Relaxed point defects in Y2Ir2O7 (Fd-3m)

Each is one defect in a periodic cell, named by the atoms that it adds and removes. Nearby atoms may have rearranged, and its site needn't be the most stable one. Unless it was free, the lattice is the bulk crystal's, which may come from another functional.

One O vacancy (Ir16O55Y16), relaxed in PBEsol:
87
Lattice="0 10.1096 0 -10.1096 0 0 0 0 10.1096" pbc="T T T"
Y -10.106 0.003 0.003
Y -5.062 5.044 0.004
Ir -7.565 7.616 0.022
Ir -5.095 0.167 0.167
O -1.27 3.814 0.87
O -6.378 8.97 0.97
O -8.805 1.264 1.264
O -1.629 1.264 1.264
O -3.779 3.355 1.267
O -8.875 4.186 1.264
O -6.675 6.318 1.264
O -3.798 6.318 1.264
O -0.885 6.318 1.264
O -8.875 8.451 1.264
O -3.779 9.282 1.26
O -6.378 3.667 1.557
O -1.27 8.823 1.658
Ir -5.095 2.36 2.36
Y -10.106 2.524 2.524
Ir -7.565 5.021 2.505
Y -2.565 5.033 2.541
Y -5.062 7.593 2.523
Ir -0.004 7.559 2.53
Ir -2.515 10.104 2.533
Y -7.65 10.052 2.585
O -3.779 1.267 3.355
O -8.812 6.304 3.399
O -6.378 1.557 3.667
O -1.27 0.87 3.814
O -8.457 3.769 3.769
O -4.204 3.771 3.771
O -1.265 3.783 3.783
O -6.307 5.903 3.775
O -1.258 6.685 3.802
O -9.233 8.818 3.819
O -6.317 8.817 3.82
O -3.406 8.847 3.79
O -8.875 1.264 4.186
O -3.798 6.326 4.169
Y -5.062 0.004 5.044
Ir -7.565 2.505 5.021
Y -2.565 2.541 5.033
Y -10.105 5.045 5.045
Ir -5.049 5.039 5.039
Y -7.57 7.563 5.073
Ir -2.525 7.579 5.058
Ir -0.004 10.107 5.078
O -6.307 3.775 5.903
O -1.258 8.835 5.952
O -6.675 1.264 6.318
O -3.798 1.264 6.318
O -0.885 1.264 6.318
O -8.812 3.399 6.304
O -3.798 4.169 6.326
O -8.858 6.318 6.318
O -5.916 6.318 6.318
O -1.646 6.318 6.318
O -3.798 8.468 6.31
O -8.812 9.238 6.333
O -1.258 3.802 6.685
O -6.307 8.862 6.733
Ir -7.565 0.022 7.616
Y -5.062 2.523 7.593
Ir -0.004 2.53 7.559
Y -7.57 5.073 7.563
Ir -2.525 5.058 7.579
Y -10.105 7.592 7.592
Ir -5.049 7.598 7.598
Y -2.565 10.096 7.604
O -8.875 1.264 8.451
O -3.798 6.31 8.468
O -1.27 1.658 8.823
O -9.233 3.819 8.818
O -6.317 3.82 8.817
O -3.406 3.79 8.847
O -1.258 5.952 8.835
O -6.307 6.733 8.862
O -8.457 8.868 8.868
O -4.204 8.866 8.866
O -1.265 8.854 8.854
O -6.378 0.97 8.97
O -8.812 6.333 9.238
O -3.779 1.26 9.282
Ir -2.515 2.533 10.104
Y -7.65 2.585 10.052
Ir -0.004 5.078 10.107
Y -2.565 7.604 10.096
